Relaxed structures from a DFT study of these cases:
- an S vacancy with added 2 F near the interface of amorphous SiO2 on monolayer MoS2
- an S vacancy near the interface of amorphous SiO2 on monolayer MoS2

They can include metastable forms and reference structures, such as a clean host or a free molecule. Learned potentials proposed many of the starting structures, and made any amorphous part.

A periodic cell (F2H8Mo16O86S31Si41, charge -3, net moment 1 μB), relaxed in r2SCAN+rVV10:
184
Lattice="12.6898 0 0 0 10.9897 0 0 0 22.2049" pbc="T T T"
S 1.943 2.677 1.205
S 5.16 2.709 1.249
S 8.299 2.7 1.35
S 3.514 10.865 1.262
S 6.695 10.919 1.343
S 0.308 0.026 1.415
S 11.485 2.68 1.405
S 0.374 5.423 1.419
S 3.419 5.402 1.395
S 6.684 5.441 1.356
S 9.883 5.432 1.407
S 1.917 8.178 1.411
S 5.086 8.151 1.356
S 8.275 8.178 1.4
S 11.447 8.194 1.397
S 9.866 10.933 1.384
Mo 3.537 1.767 2.684
Mo 6.684 1.78 2.872
Mo 9.841 1.767 2.931
Mo 0.48 1.91 2.941
Mo 1.87 4.32 2.942
Mo 5.085 4.494 2.875
Mo 8.266 4.522 2.926
Mo 3.506 7.274 2.937
Mo 6.667 7.259 2.925
Mo 1.929 10.049 2.901
Mo 5.089 10.006 2.88
Mo 8.266 10.022 2.926
Mo 11.447 4.529 2.953
Mo 0.338 7.294 2.958
Mo 9.866 7.267 2.958
Mo 11.422 10.021 2.958
S 3.485 0.058 4.374
S 5.001 2.661 4.386
S 6.654 10.948 4.444
S 0.376 0.032 4.478
S 8.239 2.688 4.474
S 11.45 2.701 4.477
S 0.342 5.435 4.519
S 3.467 5.352 4.451
S 6.644 5.415 4.463
S 9.845 5.429 4.507
S 1.937 8.225 4.487
S 5.087 8.196 4.481
S 8.246 8.184 4.485
S 11.446 8.192 4.526
S 9.833 10.943 4.498
F 1.533 2.909 4.559
H 11.76 0.983 6.545
H 11.685 6.577 6.903
O 4.655 10.287 7.078
H 3.863 10.849 7.11
O 11.261 1.332 7.291
H 10.136 8.226 7.528
O 9.546 8.998 7.507
F 2.325 1.052 7.635
O 11.006 3.988 7.72
O 11.138 6.656 7.696
O 0.736 2.857 7.856
O 7.106 9.838 7.979
Si 11.838 2.632 8.058
Si 5.59 10.236 8.377
Si 10.974 5.324 8.629
Si 8.409 9.13 8.627
Si 1.839 2.1 8.858
O 5.537 0.661 9.166
O 3.433 2.403 9.187
O 9.51 5.477 9.323
O 8.039 7.685 9.267
O 5.096 9.071 9.407
O 1.076 0.867 9.7
O 11.548 2.329 9.655
O 12.166 5.227 9.716
O 6.806 5.463 9.66
Si 4.806 1.931 9.829
O 5.863 3.148 9.802
Si 8.199 6.233 9.896
O 8.87 10.018 9.898
O 1.405 3.344 10.2
Si 12.344 1.132 10.4
O 11.348 10.829 10.376
Si 5.79 4.572 10.534
O 4.311 5.187 10.486
O 1.845 5.97 10.457
Si 0.765 4.738 10.588
Si 4.589 8.995 10.917
Si 9.826 10.794 10.9
O 9.218 1.311 11.09
O 3.747 7.66 11.126
Si 3.246 6.142 11.21
O 3.617 10.238 11.286
O 4.609 1.653 11.423
O 8.303 6.195 11.521
O 5.868 9.054 11.94
O 12.628 1.43 11.982
O 10.746 6 12.015
O 6.119 4.471 12.144
O 9.301 3.712 12.191
O 0.336 4.877 12.204
Si 3.898 0.501 12.276
Si 8.791 2.184 12.375
Si 9.331 5.331 12.399
O 9.807 10.094 12.385
O 7.175 2.175 12.551
O 0.922 10.002 12.581
O 3.1 5.807 12.809
O 0.077 7.515 12.818
Si 0.963 0.615 12.907
O 2.509 1.076 12.852
Si 12.113 6.03 12.868
Si 6.292 3.323 13.265
Si 6.035 9.797 13.375
Si 0.871 8.711 13.547
O 4.888 10.947 13.455
O 7.495 10.428 13.575
O 9.343 1.342 13.677
Si 9.081 10.713 13.698
O 4.896 2.81 13.925
O 2.372 8.152 13.859
O 9.075 5.588 13.967
Si 2.874 6.636 14.171
O 0.469 0.838 14.427
O 11.648 5.845 14.427
O 7.149 3.841 14.557
O 5.853 8.717 14.551
O 0.197 9.245 14.948
O 4.283 6.664 14.985
O 9.67 10.038 15.035
O 1.735 5.977 15.144
Si 10.169 5.981 15.082
Si 4.293 2.873 15.43
O 3.03 3.847 15.454
O 9.678 7.446 15.561
Si 0.419 10.725 15.6
Si 5.091 7.875 15.682
O 3.81 1.416 15.916
Si 7.002 3.637 16.155
Si 1.999 4.803 16.231
Si 9.478 8.92 16.185
O 10.167 4.937 16.316
O 5.421 3.457 16.444
O 1.823 10.723 16.395
O 4.042 8.837 16.457
O 11.964 0.243 16.582
O 7.786 2.297 16.656
O 0.708 3.913 16.685
O 6.18 7.348 16.774
O 8.011 9.169 16.859
O 7.649 4.875 16.987
Si 2.847 0.794 17.054
O 10.64 9.025 17.28
Si 9.173 4.868 17.59
O 2.633 5.41 17.602
O 9.81 1.025 17.772
O 2.043 1.955 17.831
Si 6.914 8.399 17.802
Si 11.388 0.792 17.978
Si 8.626 2.079 18.034
Si 0.81 2.993 18.044
Si 4.088 9.365 17.996
O 3.749 10.943 18.088
O 12.15 2.171 18.357
O 9.341 3.494 18.417
O 5.656 9.221 18.447
O 9.555 6.108 18.513
O 0.189 8.425 18.522
Si 11.392 9.056 18.709
O 2.95 8.547 18.802
O 7.753 7.853 19.054
O 11.57 10.63 19.105
O 7.59 1.574 19.158
Si 2.254 5.225 19.19
O 1.17 3.999 19.256
Si 1.506 8.162 19.469
Si 9.147 7.22 19.61
O 10.386 8.28 19.72
O 1.556 6.568 19.751
O 3.614 4.887 19.979
H 7.812 1.596 20.092
O 1.213 9.059 20.761
H 3.623 4.938 20.944
O 8.869 6.479 20.99
H 1.584 8.834 21.633
H 8.651 6.997 21.782

A periodic cell (F2H8Mo16O86S31Si41, charge -2), relaxed in r2SCAN+rVV10:
184
Lattice="12.6898 0 0 0 10.9897 0 0 0 22.2049" pbc="T T T"
S 0.882 6.952 1.242
S 4.152 6.956 1.231
S 7.279 1.449 1.338
S 10.453 1.449 1.333
S 0.929 1.459 1.314
S 4.122 1.456 1.324
S 12.065 4.147 1.344
S 2.531 4.176 1.309
S 7.282 6.913 1.347
S 10.447 6.916 1.331
S 2.529 9.68 1.294
S 5.715 9.689 1.296
S 8.872 9.679 1.31
S 12.022 9.68 1.294
S 5.671 4.137 1.355
S 8.867 4.158 1.374
Mo 2.515 6.073 2.685
Mo 0.923 8.754 2.831
Mo 4.126 8.756 2.831
Mo 2.523 0.515 2.853
Mo 5.701 0.503 2.88
Mo 8.861 0.513 2.877
Mo 12.045 0.5 2.865
Mo 4.058 3.244 2.908
Mo 0.993 3.257 2.895
Mo 7.267 3.253 2.923
Mo 10.475 3.265 2.913
Mo 5.668 6.006 2.86
Mo 8.872 6.005 2.902
Mo 12.059 6.011 2.859
Mo 7.286 8.762 2.865
Mo 10.456 8.759 2.871
F 2.531 3.703 4.333
S 0.943 1.412 4.421
S 4.101 1.401 4.433
S 10.461 1.415 4.412
S 1.001 6.872 4.374
S 4.037 6.875 4.368
S 7.256 6.926 4.428
S 10.477 6.928 4.429
S 5.697 9.646 4.414
S 2.522 9.655 4.385
S 8.866 9.671 4.428
S 12.053 9.652 4.426
S 7.275 1.41 4.457
S 5.634 4.195 4.453
S 8.873 4.179 4.469
S 12.108 4.198 4.45
H 10.802 0.917 6.505
O 4.316 9.884 7.098
H 3.526 10.443 7.215
H 11.801 6.328 7.286
O 9.07 8.234 7.375
O 10.889 0.926 7.465
H 9.784 7.585 7.505
F 2.056 0.619 7.616
O 10.771 3.579 7.831
O 10.993 6.258 7.803
O 0.457 2.387 7.909
O 6.783 9.294 7.953
Si 11.563 2.202 8.19
Si 5.283 9.734 8.375
Si 8.089 8.582 8.598
Si 10.786 4.924 8.73
Si 1.599 1.639 8.893
O 5.306 0.135 9.201
O 3.212 1.878 9.2
O 9.314 5.135 9.372
O 7.706 7.25 9.448
O 4.764 8.553 9.37
O 0.857 0.397 9.731
O 6.63 4.927 9.715
O 8.74 9.569 9.696
O 11.349 1.881 9.787
O 5.646 2.625 9.807
O 11.992 4.786 9.787
Si 4.581 1.416 9.857
Si 7.966 5.776 9.999
O 1.222 2.88 10.214
O 11.148 10.35 10.408
Si 12.144 0.645 10.474
O 4.122 4.67 10.519
O 1.675 5.494 10.521
Si 5.595 4.036 10.567
Si 0.592 4.267 10.645
Si 9.594 10.281 10.831
Si 4.381 8.495 10.92
O 8.955 0.778 11.057
O 3.61 7.138 11.222
Si 3.082 5.629 11.274
O 3.399 9.722 11.313
O 4.397 1.141 11.451
O 8.089 5.667 11.616
O 5.717 8.62 11.862
O 12.449 0.908 12.055
O 10.542 5.426 12.08
O 9.073 3.154 12.206
O 5.913 3.905 12.172
O 0.166 4.369 12.256
O 9.505 9.509 12.279
Si 3.703 10.968 12.307
Si 8.575 1.62 12.379
Si 9.12 4.767 12.46
O 6.966 1.605 12.607
O 0.712 9.471 12.642
O 2.323 0.55 12.895
O 2.933 5.269 12.865
Si 11.908 5.486 12.936
O 12.52 6.991 12.906
Si 0.783 0.082 12.971
Si 6.076 2.762 13.298
Si 5.848 9.262 13.35
O 4.7 10.408 13.473
O 9.18 0.745 13.638
Si 0.657 8.178 13.609
O 7.298 9.874 13.642
Si 8.892 10.12 13.655
O 2.158 7.608 13.897
O 4.679 2.25 13.959
O 8.879 4.989 14.033
Si 2.663 6.096 14.221
O 5.633 8.102 14.446
O 0.331 0.312 14.501
O 11.456 5.246 14.489
O 6.921 3.304 14.585
O 0.014 8.722 15.021
O 9.536 9.406 14.955
Si 9.979 5.368 15.145
O 4.043 6.134 15.082
O 1.506 5.43 15.165
Si 4.073 2.325 15.461
O 2.83 3.322 15.486
O 9.504 6.836 15.63
Si 4.909 7.361 15.666
Si 0.224 10.203 15.67
O 3.553 0.88 15.951
Si 6.788 3.084 16.18
Si 9.351 8.348 16.167
Si 1.781 4.263 16.254
O 9.959 4.306 16.364
O 3.928 8.409 16.429
O 5.211 2.877 16.485
O 1.588 10.191 16.542
O 11.734 10.741 16.596
O 7.588 1.742 16.658
O 0.502 3.36 16.719
O 6.011 6.859 16.761
O 7.895 8.641 16.862
O 7.431 4.319 17.02
Si 2.631 0.283 17.132
O 10.527 8.476 17.251
Si 8.952 4.281 17.632
O 2.407 4.892 17.62
O 9.595 0.473 17.82
Si 6.776 7.883 17.784
O 1.85 1.449 17.93
Si 11.177 0.262 18.012
Si 3.964 8.882 17.98
Si 8.389 1.505 18.061
Si 0.593 2.472 18.097
O 3.592 10.45 18.141
O 11.94 1.637 18.413
O 5.545 8.766 18.425
O 9.065 2.921 18.494
O 9.377 5.537 18.518
O 0.046 7.879 18.583
Si 11.237 8.505 18.702
O 2.852 8.01 18.772
H 6.689 0.395 19.049
O 7.579 7.307 19.052
O 11.393 10.077 19.113
O 7.404 1.008 19.238
Si 2.058 4.698 19.206
O 0.926 3.514 19.293
Si 1.409 7.658 19.468
Si 8.976 6.663 19.597
O 10.22 7.718 19.694
O 1.46 6.074 19.81
O 3.42 4.272 19.956
O 1.17 8.621 20.733
H 3.397 4.166 20.914
O 8.721 5.928 20.989
H 1.843 8.801 21.4
H 8.177 6.339 21.678

A periodic cell (F2H8Mo16O86S31Si41, charge -4), relaxed in r2SCAN+rVV10:
184
Lattice="12.6898 0 0 0 10.9897 0 0 0 22.2049" pbc="T T T"
S 2.633 3.922 1.016
S 0.982 6.646 1.114
S 4.266 6.649 1.094
S 7.388 1.133 1.227
S 10.557 1.125 1.236
S 1.028 1.158 1.227
S 4.218 1.159 1.232
S 8.973 3.851 1.236
S 7.384 6.581 1.247
S 10.56 6.585 1.237
S 8.979 9.348 1.209
S 2.627 9.377 1.19
S 5.818 9.371 1.185
S 12.118 9.362 1.201
S 5.714 3.773 1.278
S 12.223 3.781 1.277
Mo 2.631 5.734 2.525
Mo 5.753 5.684 2.735
Mo 12.183 5.681 2.745
Mo 1.028 8.431 2.725
Mo 4.224 8.434 2.714
Mo 2.622 0.2 2.755
Mo 5.822 0.177 2.766
Mo 8.964 0.189 2.771
Mo 12.128 0.173 2.769
Mo 7.406 2.944 2.806
Mo 10.537 2.948 2.804
Mo 1.299 2.98 2.786
Mo 3.943 2.978 2.791
Mo 8.976 5.669 2.802
Mo 7.382 8.434 2.757
Mo 10.565 8.431 2.777
S 1.129 6.532 4.242
S 4.133 6.543 4.236
S 1.043 1.091 4.335
S 4.211 1.085 4.335
S 7.376 1.1 4.336
S 10.56 1.096 4.309
S 5.675 3.837 4.3
S 12.264 3.833 4.308
S 7.342 6.591 4.314
S 10.601 6.583 4.327
S 2.626 9.337 4.278
S 5.79 9.323 4.304
S 8.965 9.342 4.32
S 12.164 9.329 4.328
S 8.971 3.868 4.392
F 2.625 3.367 4.455
H 10.803 0.954 6.433
H 11.047 6.168 6.755
H 3.619 10.477 7.046
O 4.393 9.895 7.075
O 10.857 1.006 7.404
H 9.85 7.807 7.609
O 9.212 8.54 7.559
F 2.084 0.704 7.7
O 10.879 6.308 7.701
O 10.741 3.649 7.809
O 0.43 2.45 7.907
Si 11.53 2.265 8.135
O 6.819 9.461 8.076
Si 5.282 9.841 8.399
Si 10.722 5.007 8.67
Si 8.111 8.721 8.699
Si 1.568 1.74 8.902
O 5.21 0.252 9.21
O 3.158 2.052 9.277
O 9.266 5.152 9.398
O 7.691 7.301 9.371
O 4.754 8.671 9.415
O 11.294 1.953 9.744
O 6.557 5.02 9.743
O 0.836 0.51 9.779
O 11.928 4.954 9.75
Si 4.518 1.526 9.898
O 5.614 2.71 9.904
Si 7.922 5.844 9.968
O 8.649 9.593 9.956
O 1.129 3.014 10.216
Si 12.103 0.76 10.476
O 1.631 5.624 10.524
O 11.119 10.445 10.451
Si 5.552 4.133 10.634
Si 0.518 4.415 10.609
O 4.067 4.738 10.608
Si 4.355 8.594 10.955
Si 9.592 10.381 10.958
O 8.966 0.89 11.153
Si 3.023 5.732 11.308
O 3.605 7.222 11.252
O 3.346 9.792 11.377
O 4.332 1.216 11.49
O 8.025 5.796 11.595
O 5.684 8.728 11.909
O 12.395 1.045 12.063
O 10.471 5.584 12.065
O 9.027 3.294 12.247
O 5.898 4.033 12.244
O 0.088 4.517 12.226
Si 3.644 0.062 12.355
Si 8.542 1.758 12.441
O 9.578 9.677 12.444
Si 9.056 4.916 12.451
O 6.926 1.725 12.626
O 0.643 9.601 12.666
O 2.83 5.398 12.901
Si 11.841 5.632 12.911
O 12.456 7.135 12.903
Si 0.71 0.211 12.994
O 2.266 0.639 12.953
Si 6.057 2.873 13.358
Si 5.822 9.379 13.391
O 4.657 10.509 13.52
Si 0.582 8.312 13.636
O 9.114 0.92 13.74
O 7.271 10.013 13.652
Si 8.859 10.289 13.765
O 2.076 7.734 13.944
O 4.649 2.374 14.004
O 8.799 5.175 14.017
Si 2.598 6.226 14.264
O 0.218 0.443 14.514
O 11.394 5.384 14.461
O 5.641 8.22 14.495
O 6.925 3.346 14.659
O 12.612 8.859 15.039
Si 9.919 5.53 15.12
O 4.006 6.271 15.076
O 9.447 9.601 15.096
O 1.469 5.551 15.234
Si 4.036 2.442 15.506
O 2.787 3.434 15.517
O 9.481 7.007 15.604
Si 4.881 7.477 15.698
Si 0.139 10.339 15.696
O 3.527 0.992 15.984
Si 9.287 8.474 16.25
Si 6.756 3.178 16.263
Si 1.752 4.374 16.316
O 9.898 4.438 16.307
O 3.897 8.53 16.437
O 5.169 3.007 16.524
O 1.53 10.327 16.518
O 11.666 10.868 16.649
O 7.536 1.862 16.826
O 0.469 3.474 16.771
O 5.957 6.945 16.801
O 7.827 8.71 16.942
O 7.397 4.445 17.053
Si 2.589 0.383 17.153
O 10.465 8.588 17.325
Si 8.94 4.455 17.611
O 2.399 4.979 17.674
O 1.82 1.554 17.946
Si 6.703 7.955 17.866
O 9.561 0.623 17.963
Si 3.895 8.961 18.011
Si 11.144 0.373 18.092
Si 8.391 1.699 18.21
Si 0.573 2.58 18.152
O 3.516 10.526 18.159
O 9.365 5.781 18.383
O 11.925 1.741 18.47
O 9.123 3.128 18.505
O 5.454 8.809 18.485
O 12.661 7.948 18.624
O 2.761 8.072 18.732
Si 11.182 8.6 18.78
O 7.504 7.38 19.132
O 11.371 10.175 19.168
O 0.917 3.607 19.343
Si 2.052 4.792 19.276
O 7.367 1.254 19.362
Si 1.348 7.742 19.506
Si 8.934 6.746 19.615
O 1.411 6.161 19.834
O 10.139 7.841 19.764
O 3.415 4.38 20.01
H 7.571 1.287 20.302
O 1.139 8.748 20.722
O 8.74 5.802 20.868
H 3.376 4.215 20.971
H 1.737 8.866 21.484
H 8.271 6.08 21.682

A periodic cell (F2H8Mo16O86S31Si41, charge -4), relaxed in r2SCAN+rVV10:
184
Lattice="12.6898 0 0 0 10.9897 0 0 0 22.2049" pbc="T T T"
S 2.112 2.432 1.037
S 5.339 2.485 1.101
S 3.676 10.623 1.117
S 8.458 2.475 1.223
S 6.844 5.22 1.232
S 5.249 7.917 1.225
S 6.857 10.685 1.218
S 11.635 2.448 1.304
S 0.519 5.194 1.307
S 3.541 5.158 1.288
S 10.046 5.202 1.296
S 2.061 7.942 1.276
S 8.431 7.951 1.302
S 11.596 7.96 1.278
S 10.019 10.7 1.277
S 0.444 10.819 1.319
Mo 3.712 1.539 2.515
Mo 6.84 1.554 2.741
Mo 5.248 4.258 2.735
Mo 5.245 9.772 2.748
Mo 9.975 1.533 2.816
Mo 0.673 1.743 2.833
Mo 1.97 4.025 2.829
Mo 8.418 4.297 2.807
Mo 6.817 7.031 2.812
Mo 0.487 7.075 2.842
Mo 3.665 7.054 2.806
Mo 2.086 9.822 2.76
Mo 8.417 9.796 2.817
Mo 11.6 4.3 2.855
Mo 10.024 7.035 2.851
Mo 11.57 9.775 2.85
S 5.145 2.43 4.242
S 3.634 10.837 4.222
S 3.601 5.112 4.302
S 6.786 5.181 4.339
S 6.797 10.723 4.321
S 0.538 10.807 4.343
S 8.38 2.464 4.355
S 11.584 2.45 4.38
S 0.493 5.229 4.419
S 9.995 5.197 4.4
S 2.097 8.008 4.353
S 5.234 7.972 4.363
S 8.397 7.955 4.378
S 11.603 7.954 4.429
S 9.987 10.715 4.385
F 1.657 2.7 4.493
H 11.14 1.396 6.405
H 11.483 6.687 6.827
H 3.899 10.823 6.93
O 4.68 10.264 7.042
O 11.064 1.456 7.368
H 10.076 8.318 7.563
O 9.486 9.091 7.576
F 2.288 1.159 7.686
O 11.061 6.776 7.695
O 10.949 4.109 7.772
O 0.634 2.915 7.883
Si 11.732 2.723 8.099
O 7.074 9.972 8.095
Si 5.525 10.309 8.392
Si 10.918 5.46 8.645
Si 8.361 9.213 8.7
Si 1.766 2.197 8.873
O 5.389 0.747 9.145
O 3.347 2.55 9.242
O 7.933 7.767 9.305
O 9.458 5.595 9.363
O 5.012 9.158 9.434
O 11.483 2.411 9.705
O 12.113 5.398 9.737
O 6.744 5.518 9.705
O 1.036 0.974 9.759
Si 4.71 2.017 9.851
O 5.804 3.204 9.859
Si 8.127 6.316 9.926
O 8.86 10.04 10.003
O 1.311 3.469 10.214
O 11.326 10.917 10.447
Si 12.304 1.236 10.453
O 1.81 6.085 10.504
Si 5.74 4.627 10.592
Si 0.702 4.871 10.601
O 4.255 5.231 10.574
Si 4.553 9.07 10.955
Si 9.807 10.86 10.973
O 9.175 1.371 11.149
O 3.764 7.711 11.209
Si 3.203 6.214 11.279
O 4.534 1.704 11.444
O 3.552 10.281 11.358
O 8.225 6.28 11.553
O 5.856 9.169 11.948
O 12.591 1.536 12.039
O 10.668 6.089 12.04
O 9.229 3.791 12.226
O 6.088 4.529 12.202
O 0.271 4.995 12.22
Si 3.844 0.561 12.322
Si 8.739 2.256 12.422
Si 9.255 5.414 12.424
O 9.805 10.183 12.471
O 7.122 2.227 12.591
O 0.857 10.095 12.638
O 2.466 1.143 12.918
O 3.021 5.885 12.876
Si 12.037 6.132 12.887
O 12.674 7.626 12.859
Si 0.912 0.707 12.966
Si 6.248 3.375 13.319
Si 6.009 9.879 13.4
O 4.856 0.034 13.494
Si 0.791 8.804 13.601
O 7.466 10.511 13.62
O 9.296 1.434 13.736
Si 9.049 10.802 13.766
O 2.284 8.227 13.919
O 4.841 2.877 13.969
O 8.996 5.682 13.989
Si 2.805 6.718 14.239
O 11.583 5.923 14.443
O 0.417 0.932 14.486
O 7.116 3.857 14.618
O 5.829 8.773 14.554
O 4.226 6.761 15.029
O 0.119 9.344 15.001
Si 10.104 6.059 15.097
O 9.616 10.131 15.112
O 1.688 6.057 15.234
Si 4.234 2.937 15.475
O 2.984 3.926 15.504
O 9.637 7.528 15.583
Si 5.06 7.966 15.708
Si 0.345 10.821 15.661
O 3.736 1.482 15.952
Si 6.954 3.679 16.221
Si 9.442 8.988 16.245
Si 1.964 4.875 16.312
O 10.096 4.979 16.297
O 5.369 3.503 16.491
O 4.033 8.961 16.467
O 1.745 10.805 16.466
O 11.884 0.352 16.631
O 7.737 2.36 16.771
O 0.669 3.988 16.762
O 6.137 7.429 16.808
O 7.981 9.223 16.933
O 7.59 4.942 17.02
Si 2.79 0.868 17.111
O 10.618 9.092 17.322
Si 9.127 4.96 17.592
O 2.617 5.457 17.68
O 9.762 1.12 17.896
O 2.008 2.036 17.895
Si 6.87 8.456 17.865
Si 4.05 9.441 18.026
O 3.704 0.026 18.131
Si 11.342 0.87 18.057
Si 0.775 3.069 18.126
Si 8.591 2.192 18.154
O 12.118 2.241 18.434
O 9.524 6.263 18.412
O 9.319 3.619 18.463
O 5.612 9.289 18.491
O 0.143 8.469 18.576
O 2.905 8.594 18.781
Si 11.353 9.113 18.764
O 7.688 7.897 19.124
O 11.545 10.686 19.153
O 7.572 1.739 19.308
O 1.138 4.071 19.333
Si 2.237 5.287 19.278
Si 1.479 8.227 19.507
Si 9.111 7.263 19.618
O 1.533 6.639 19.803
O 10.324 8.35 19.759
O 3.589 4.947 20.066
H 7.775 1.823 20.245
O 1.228 9.167 20.77
O 8.895 6.368 20.907
H 3.605 4.966 21.041
H 1.599 8.95 21.645
H 8.715 6.788 21.769

A periodic cell (F2H8Mo16O86S31Si41, charge +1, net moment 1 μB), relaxed in r2SCAN+rVV10:
184
Lattice="12.6898 0 0 0 10.9897 0 0 0 22.2049" pbc="T T T"
S 0.745 0.038 1.434
S 3.959 0.037 1.437
S 5.533 2.749 1.445
S 2.349 2.786 1.398
S 11.865 2.753 1.43
S 0.79 5.546 1.433
S 3.924 5.541 1.448
S 7.116 0.019 1.471
S 10.274 0.017 1.464
S 8.697 2.758 1.469
S 7.107 5.505 1.471
S 10.291 5.514 1.46
S 2.374 8.269 1.479
S 5.524 8.264 1.467
S 8.699 8.271 1.473
S 11.869 8.263 1.465
Mo 0.773 1.869 2.96
Mo 3.921 1.875 2.965
Mo 7.107 1.85 3.032
Mo 10.292 1.85 3.022
Mo 2.351 4.605 2.968
Mo 5.501 4.584 3.006
Mo 8.707 4.589 3.021
Mo 11.897 4.597 2.989
Mo 7.112 7.344 3.02
Mo 10.288 7.345 3.022
Mo 0.777 7.357 3.021
Mo 3.943 7.353 3.04
Mo 2.347 10.133 3.003
Mo 5.532 10.095 3.024
Mo 8.699 10.091 3.032
Mo 11.868 10.102 3.015
F 2.349 2.789 4.187
S 0.76 0.072 4.546
S 3.892 0.097 4.509
S 11.921 2.778 4.535
S 7.115 0.02 4.591
S 10.283 0.017 4.574
S 5.48 2.761 4.564
S 8.707 2.765 4.586
S 0.791 5.495 4.554
S 3.909 5.485 4.563
S 7.099 5.498 4.567
S 10.307 5.501 4.567
S 2.353 8.294 4.582
S 5.538 8.26 4.582
S 8.697 8.25 4.586
S 11.874 8.269 4.579
F 3.135 0.783 6.142
H 3.985 10.522 7
O 11.248 1.394 7.06
O 4.673 9.847 7.137
H 10.828 0.614 7.439
O 11.052 3.977 7.669
H 10.239 8.35 7.708
O 9.676 9.142 7.694
O 11.167 6.662 7.921
H 12.095 6.912 7.872
Si 11.769 2.573 8.045
O 0.712 2.735 7.951
O 7.172 9.816 7.972
Si 5.638 10.119 8.404
Si 10.889 5.237 8.693
Si 8.411 9.073 8.711
O 5.416 0.654 8.911
O 3.155 2.063 8.934
O 8.074 7.545 9.101
Si 1.597 2.277 9.249
O 9.365 5.276 9.211
O 5.506 3.187 9.478
O 6.664 5.415 9.515
Si 4.62 1.857 9.619
O 11.414 2.199 9.597
O 5.334 9.095 9.613
O 0.932 0.856 9.748
O 12.016 5.03 9.828
Si 8.089 6.105 9.801
O 8.71 9.843 10.095
Si 5.569 4.554 10.332
O 4.117 5.247 10.297
Si 12.15 1.016 10.441
O 1.35 3.383 10.43
O 11.182 10.711 10.381
O 1.649 5.985 10.469
Si 0.61 4.786 10.775
O 3.514 7.724 10.862
Si 4.492 8.973 10.973
Si 9.686 10.691 11.03
O 9.122 1.23 11.129
Si 3.114 6.203 11.109
O 4.454 1.67 11.22
O 3.542 10.263 11.192
O 8.19 6.078 11.417
O 5.891 4.382 11.921
O 12.437 1.408 11.987
O 10.622 5.965 12.026
Si 3.776 0.55 12.165
O 9.189 3.655 12.184
O 5.538 8.839 12.211
Si 8.634 2.143 12.381
O 7.01 2.151 12.442
O 0.215 4.924 12.357
Si 9.201 5.276 12.38
O 0.796 10.036 12.533
O 9.732 10.072 12.532
O 2.368 1.143 12.678
O 3.094 5.901 12.711
O 12.609 7.561 12.789
Si 0.851 0.636 12.89
Si 11.939 6.099 12.953
Si 6.084 3.302 13.106
O 4.758 0.056 13.361
Si 0.746 8.745 13.503
Si 5.816 9.814 13.482
O 7.32 10.37 13.508
O 9.116 1.329 13.72
O 4.684 2.793 13.768
O 2.263 8.204 13.761
Si 8.879 10.7 13.776
O 8.909 5.575 13.931
Si 2.786 6.698 14.086
O 0.449 0.86 14.431
O 6.912 3.892 14.383
O 11.441 5.987 14.494
O 5.606 8.984 14.841
O 0.087 9.267 14.909
O 1.598 6 14.972
O 4.159 6.76 14.956
Si 9.93 6.023 15.095
O 9.378 10.067 15.16
Si 4.1 2.85 15.286
O 2.887 3.883 15.35
O 9.335 7.45 15.567
Si 0.281 10.732 15.588
O 3.562 1.406 15.767
Si 4.868 7.933 15.81
Si 6.821 3.638 15.98
Si 1.82 4.835 16.079
O 5.257 3.365 16.309
O 9.954 4.973 16.324
Si 9.255 8.9 16.263
O 7.683 2.327 16.433
O 11.751 0.227 16.492
O 0.54 3.927 16.539
O 1.62 10.728 16.491
O 3.737 8.735 16.652
O 7.406 4.881 16.855
O 5.963 7.384 16.892
Si 2.683 0.843 16.998
O 7.87 9.153 17.094
O 10.53 8.93 17.244
Si 8.894 4.88 17.541
O 2.403 5.498 17.453
O 9.63 1.054 17.703
O 1.925 2.047 17.768
Si 11.203 0.801 17.889
Si 8.405 2.078 17.876
Si 0.636 3.033 17.913
Si 6.697 8.4 17.944
O 3.651 0.065 18.033
Si 3.884 9.452 18.097
O 12.007 2.166 18.251
O 9.02 3.502 18.379
O 9.216 6.12 18.502
O 5.462 9.302 18.543
O 0.01 8.426 18.669
Si 11.196 9.046 18.701
H 6.742 0.859 18.778
O 7.349 1.573 18.993
Si 2.093 5.251 19.041
O 2.734 8.814 19.043
O 11.374 10.64 19.041
O 0.966 4.067 19.122
O 7.45 7.808 19.25
H 4.011 4.186 19.447
Si 8.922 7.223 19.64
Si 1.339 8.174 19.586
O 10.154 8.292 19.709
O 3.448 4.858 19.84
O 1.533 6.583 19.756
O 8.845 6.573 21.12
O 1.029 8.795 21.061
H 0.818 9.733 21.091
H 8.09 6.004 21.296
